Relaxed crystal structures

HfV2Co (P4/nmm), relaxed in r2SCAN:
{"group": "P4/nmm", "origin": 2, "cell": {"a": 4.336, "c": 6.329}, "sites": [["Hf", "2c", 0.25, 0.25, 0.2669], ["V", "2a", 0.75, 0.25, 0], ["V", "2c", 0.25, 0.25, 0.7496], ["Co", "2b", 0.75, 0.25, 0.5]]}

HfV2Co (P4mm), relaxed in r2SCAN:
{"group": "P4mm", "cell": {"a": 3.087, "c": 24.574}, "sites": [["Hf", "1a", 0, 0, 0], ["Co", "1b", 0.5, 0.5, 0.0665], ["Hf", "1a", 0, 0, 0.1318], ["Co", "1b", 0.5, 0.5, 0.1979], ["Hf", "1a", 0, 0, 0.2633], ["Co", "1b", 0.5, 0.5, 0.3287], ["Hf", "1a", 0, 0, 0.3947], ["Co", "1b", 0.5, 0.5, 0.461], ["V", "1a", 0, 0, 0.5175], ["V", "1b", 0.5, 0.5, 0.5765], ["V", "1a", 0, 0, 0.6338], ["V", "1b", 0.5, 0.5, 0.6934], ["V", "1a", 0, 0, 0.7515], ["V", "1b", 0.5, 0.5, 0.8102], ["V", "1a", 0, 0, 0.8687], ["V", "1b", 0.5, 0.5, 0.9249]]}

HfV2Co (Pmma), relaxed in r2SCAN:
{"group": "Pmma", "cell": {"a": 4.381, "b": 3.082, "c": 17.296}, "sites": [["Hf", "2e", 0.25, 0, 0.0667], ["Co", "2f", 0.75, 0.5, 0.0634], ["Hf", "2e", 0.75, 0, 0.1968], ["Co", "2f", 0.25, 0.5, 0.2034], ["V", "2e", 0.25, 0, 0.3229], ["V", "2f", 0.75, 0.5, 0.3324], ["V", "2e", 0.75, 0, 0.4422], ["V", "2f", 0.25, 0.5, 0.4422]]}

HfV2Co (R3m), relaxed in r2SCAN:
{"group": "R3m", "cell": {"a": 4.376, "c": 42.767}, "sites": [["Hf", "3a", 0, 0, 0], ["Co", "3a", 0, 0, 0.6867], ["Hf", "3a", 0, 0, 0.3766], ["Co", "3a", 0, 0, 0.0653], ["Hf", "3a", 0, 0, 0.7534], ["Co", "3a", 0, 0, 0.4417], ["Hf", "3a", 0, 0, 0.1304], ["Co", "3a", 0, 0, 0.8181], ["V", "3a", 0, 0, 0.5039], ["V", "3a", 0, 0, 0.193], ["V", "3a", 0, 0, 0.8749], ["V", "3a", 0, 0, 0.563], ["V", "3a", 0, 0, 0.2481], ["V", "3a", 0, 0, 0.935], ["V", "3a", 0, 0, 0.6229], ["V", "3a", 0, 0, 0.3047]]}

HfV2Co (P3m1), relaxed in r2SCAN:
{"group": "P3m1", "cell": {"a": 5.002, "c": 8.056}, "sites": [["Hf", "1b", "1/3", "2/3", 0.063], ["V", "1b", "1/3", "2/3", 0.4465], ["Hf", "1c", "2/3", "1/3", 0.5752], ["Hf", "1c", "2/3", "1/3", 0.9307], ["V", "1a", 0, 0, -0.0124], ["V", "1a", 0, 0, 0.5317], ["V", "3d", 0.8339, 0.1661, 0.262], ["Co", "3d", 0.1746, 0.8254, 0.7541]]}

HfV2Co (Cm), relaxed in r2SCAN:
{"group": "Cm", "cell": {"a": 8.195, "b": 4.962, "c": 14.472, "beta": 99.39}, "sites": [["Co", "2a", 0, 0, 0], ["Hf", "2a", 0.3434, 0, 0.0386], ["V", "2a", 0.8884, 0, 0.1438], ["Co", "4b", 0.6386, 0.2474, 0.1435], ["V", "2a", 0.4157, 0, 0.2346], ["Hf", "2a", 0.1131, 0, 0.3216], ["Hf", "2a", 0.7722, 0, 0.3228], ["V", "2a", 0.4673, 0, 0.4083], ["V", "2a", -0.0027, 0, 0.5073], ["V", "4b", 0.7469, 0.249, 0.5084], ["V", "2a", 0.5216, 0, 0.6022], ["V", "2a", 0.2181, 0, 0.6855], ["Hf", "2a", 0.8795, 0, 0.6884], ["V", "2a", 0.5748, 0, 0.7703], ["V", "2a", 0.1189, 0, 0.8548], ["Co", "4b", 0.8616, 0.2491, 0.8582], ["Hf", "2a", 0.6546, 0, 0.9622]]}

HfV2Co (Cm), relaxed in r2SCAN:
{"group": "Cm", "cell": {"a": 8.355, "b": 4.934, "c": 14.39, "beta": 101.06}, "sites": [["Co", "2a", 0, 0, 0], ["Hf", "2a", 0.3458, 0, 0.0409], ["V", "2a", 0.8967, 0, 0.145], ["Co", "4b", 0.6449, 0.2462, 0.1461], ["V", "2a", 0.4271, 0, 0.2388], ["Hf", "2a", 0.1264, 0, 0.3231], ["Hf", "2a", 0.7868, 0, 0.3243], ["V", "2a", 0.4845, 0, 0.4084], ["V", "2a", 0.0236, 0, 0.5019], ["Co", "4b", 0.7647, 0.2489, 0.499], ["V", "2a", 0.5288, 0, 0.5788], ["V", "2a", 0.225, 0, 0.6732], ["Hf", "2a", 0.8862, 0, 0.6685], ["V", "2a", 0.5829, 0, 0.7513], ["V", "2a", 0.1198, 0, 0.8494], ["V", "4b", 0.8651, 0.2515, 0.8488], ["Hf", "2a", 0.6542, 0, 0.9661]]}

HfV2Co (R3m), relaxed in r2SCAN:
{"group": "R3m", "cell": {"a": 4.42, "c": 209.021}, "sites": [["Hf", "3a", 0, 0, 0.0001], ["Co", "3a", 0, 0, 0.3374], ["Hf", "3a", 0, 0, 0.6755], ["Co", "3a", 0, 0, 0.0134], ["Hf", "3a", 0, 0, 0.3509], ["Co", "3a", 0, 0, 0.6887], ["Hf", "3a", 0, 0, 0.0265], ["Co", "3a", 0, 0, 0.3642], ["Hf", "3a", 0, 0, 0.702], ["Co", "3a", 0, 0, 0.0398], ["Hf", "3a", 0, 0, 0.3775], ["Co", "3a", 0, 0, 0.7153], ["Hf", "3a", 0, 0, 0.053], ["Co", "3a", 0, 0, 0.3908], ["Hf", "3a", 0, 0, 0.7286], ["Co", "3a", 0, 0, 0.0663], ["Hf", "3a", 0, 0, 0.4041], ["Co", "3a", 0, 0, 0.7418], ["Hf", "3a", 0, 0, 0.0796], ["Co", "3a", 0, 0, 0.4174], ["Hf", "3a", 0, 0, 0.7551], ["Co", "3a", 0, 0, 0.0929], ["Hf", "3a", 0, 0, 0.4306], ["Co", "3a", 0, 0, 0.7684], ["Hf", "3a", 0, 0, 0.1061], ["Co", "3a", 0, 0, 0.4439], ["Hf", "3a", 0, 0, 0.7816], ["Co", "3a", 0, 0, 0.1194], ["Hf", "3a", 0, 0, 0.4572], ["Co", "3a", 0, 0, 0.7949], ["Hf", "3a", 0, 0, 0.1327], ["Co", "3a", 0, 0, 0.4704], ["Hf", "3a", 0, 0, 0.8082], ["Co", "3a", 0, 0, 0.1459], ["Hf", "3a", 0, 0, 0.4837], ["Co", "3a", 0, 0, 0.8214], ["Hf", "3a", 0, 0, 0.1593], ["Co", "3a", 0, 0, 0.4969], ["Hf", "3a", 0, 0, 0.8348], ["Co", "3a", 0, 0, 0.1723], ["V", "3a", 0, 0, 0.5095], ["V", "3a", 0, 0, 0.5214], ["V", "3a", 0, 0, 0.5329], ["V", "3a", 0, 0, 0.5445], ["V", "3a", 0, 0, 0.5563], ["V", "3a", 0, 0, 0.5681], ["V", "3a", 0, 0, 0.5796], ["V", "3a", 0, 0, 0.5911], ["V", "3a", 0, 0, 0.6029], ["V", "3a", 0, 0, 0.6146], ["V", "3a", 0, 0, 0.6264], ["V", "3a", 0, 0, 0.6379], ["V", "3a", 0, 0, 0.6493], ["V", "3a", 0, 0, 0.6609], ["V", "3a", 0, 0, 0.8475], ["V", "3a", 0, 0, 0.8587], ["V", "3a", 0, 0, 0.8703], ["V", "3a", 0, 0, 0.882], ["V", "3a", 0, 0, 0.8935], ["V", "3a", 0, 0, 0.905], ["V", "3a", 0, 0, 0.9168], ["V", "3a", 0, 0, 0.9286], ["V", "3a", 0, 0, 0.9403], ["V", "3a", 0, 0, 0.9518], ["V", "3a", 0, 0, 0.9634], ["V", "3a", 0, 0, 0.9751], ["V", "3a", 0, 0, 0.9869], ["V", "3a", 0, 0, 0.184], ["V", "3a", 0, 0, 0.196], ["V", "3a", 0, 0, 0.2074], ["V", "3a", 0, 0, 0.2189], ["V", "3a", 0, 0, 0.2307], ["V", "3a", 0, 0, 0.2425], ["V", "3a", 0, 0, 0.2542], ["V", "3a", 0, 0, 0.2657], ["V", "3a", 0, 0, 0.2772], ["V", "3a", 0, 0, 0.289], ["V", "3a", 0, 0, 0.3008], ["V", "3a", 0, 0, 0.3126], ["V", "3a", 0, 0, 0.3246]]}

HfV2Co (R-3m), relaxed in r2SCAN:
{"group": "R-3m", "cell": {"a": 4.374, "c": 42.58}, "sites": [["Co", "3a", 0, 0, 0], ["Hf", "6c", 0, 0, 0.6883], ["Co", "6c", 0, 0, 0.3787], ["Hf", "6c", 0, 0, 0.0649], ["V", "6c", 0, 0, 0.7603], ["V", "6c", 0, 0, 0.4427], ["V", "6c", 0, 0, 0.1286], ["V", "6c", 0, 0, 0.8158], ["Co", "3b", 0, 0, 0.5]]}

HfV2Co (R3m), no spin, relaxed in r2SCAN:
{"group": "R3m", "cell": {"a": 4.385, "c": 206.024}, "sites": [["Hf", "3a", 0, 0, 0.0001], ["Co", "3a", 0, 0, 0.3375], ["Hf", "3a", 0, 0, 0.6756], ["Co", "3a", 0, 0, 0.0133], ["Hf", "3a", 0, 0, 0.3511], ["Co", "3a", 0, 0, 0.6889], ["Hf", "3a", 0, 0, 0.0266], ["Co", "3a", 0, 0, 0.3644], ["Hf", "3a", 0, 0, 0.7021], ["Co", "3a", 0, 0, 0.0399], ["Hf", "3a", 0, 0, 0.3777], ["Co", "3a", 0, 0, 0.7154], ["Hf", "3a", 0, 0, 0.0532], ["Co", "3a", 0, 0, 0.391], ["Hf", "3a", 0, 0, 0.7287], ["Co", "3a", 0, 0, 0.0665], ["Hf", "3a", 0, 0, 0.4042], ["Co", "3a", 0, 0, 0.742], ["Hf", "3a", 0, 0, 0.0798], ["Co", "3a", 0, 0, 0.4175], ["Hf", "3a", 0, 0, 0.7553], ["Co", "3a", 0, 0, 0.0931], ["Hf", "3a", 0, 0, 0.4308], ["Co", "3a", 0, 0, 0.7686], ["Hf", "3a", 0, 0, 0.1064], ["Co", "3a", 0, 0, 0.4441], ["Hf", "3a", 0, 0, 0.7819], ["Co", "3a", 0, 0, 0.1196], ["Hf", "3a", 0, 0, 0.4574], ["Co", "3a", 0, 0, 0.7952], ["Hf", "3a", 0, 0, 0.1329], ["Co", "3a", 0, 0, 0.4708], ["Hf", "3a", 0, 0, 0.8085], ["Co", "3a", 0, 0, 0.1463], ["Hf", "3a", 0, 0, 0.484], ["Co", "3a", 0, 0, 0.8216], ["Hf", "3a", 0, 0, 0.1596], ["Co", "3a", 0, 0, 0.4974], ["Hf", "3a", 0, 0, 0.835], ["Co", "3a", 0, 0, 0.1729], ["V", "3a", 0, 0, 0.5098], ["V", "3a", 0, 0, 0.5216], ["V", "3a", 0, 0, 0.5334], ["V", "3a", 0, 0, 0.545], ["V", "3a", 0, 0, 0.5567], ["V", "3a", 0, 0, 0.5683], ["V", "3a", 0, 0, 0.5799], ["V", "3a", 0, 0, 0.5916], ["V", "3a", 0, 0, 0.6032], ["V", "3a", 0, 0, 0.6149], ["V", "3a", 0, 0, 0.6265], ["V", "3a", 0, 0, 0.6381], ["V", "3a", 0, 0, 0.6499], ["V", "3a", 0, 0, 0.6611], ["V", "3a", 0, 0, 0.8477], ["V", "3a", 0, 0, 0.8589], ["V", "3a", 0, 0, 0.8707], ["V", "3a", 0, 0, 0.8823], ["V", "3a", 0, 0, 0.8939], ["V", "3a", 0, 0, 0.9056], ["V", "3a", 0, 0, 0.9171], ["V", "3a", 0, 0, 0.9288], ["V", "3a", 0, 0, 0.9404], ["V", "3a", 0, 0, 0.952], ["V", "3a", 0, 0, 0.9638], ["V", "3a", 0, 0, 0.9752], ["V", "3a", 0, 0, 0.9869], ["V", "3a", 0, 0, 0.1843], ["V", "3a", 0, 0, 0.1963], ["V", "3a", 0, 0, 0.2078], ["V", "3a", 0, 0, 0.2195], ["V", "3a", 0, 0, 0.2311], ["V", "3a", 0, 0, 0.2428], ["V", "3a", 0, 0, 0.2544], ["V", "3a", 0, 0, 0.266], ["V", "3a", 0, 0, 0.2777], ["V", "3a", 0, 0, 0.2893], ["V", "3a", 0, 0, 0.301], ["V", "3a", 0, 0, 0.3125], ["V", "3a", 0, 0, 0.3244]]}

HfV2Co (P21/m), relaxed in r2SCAN:
{"group": "P2_1/m", "cell": {"a": 8.146, "b": 4.999, "c": 8.569, "beta": 91}, "sites": [["Hf", "2e", 0.0655, 0.25, 0.0936], ["Hf", "2e", 0.4339, 0.25, 0.0871], ["Hf", "2e", 0.5686, 0.25, 0.4201], ["V", "2e", 0.2385, 0.25, 0.5675], ["V", "2e", 0.5134, 0.25, 0.7487], ["V", "2e", 0.9401, 0.25, 0.4206], ["V", "2e", 0.9783, 0.25, 0.7368], ["V", "4f", 0.2455, 0.4994, 0.8292], ["Co", "2e", 0.7533, 0.25, 0.9252], ["Co", "4f", 0.2522, 0.0031, 0.3376]]}

HfV2Co (Pmn21), relaxed in r2SCAN:
{"group": "Pmn2_1", "cell": {"a": 4.987, "b": 8.581, "c": 8.162}, "sites": [["Hf", "2a", 0, 0.0768, 0], ["Hf", "2a", 0, 0.4067, 0.4981], ["Hf", "2a", 0, 0.413, 0.1302], ["V", "2a", 0, 0.0803, 0.6291], ["V", "2a", 0, 0.7543, 0.0464], ["V", "2a", 0, 0.7587, 0.5825], ["V", "2a", 0, 0.9305, 0.3157], ["V", "4b", 0.25, 0.3298, 0.8129], ["Co", "2a", 0, 0.5752, 0.8142], ["Co", "4b", 0.2464, 0.1624, 0.3143]]}
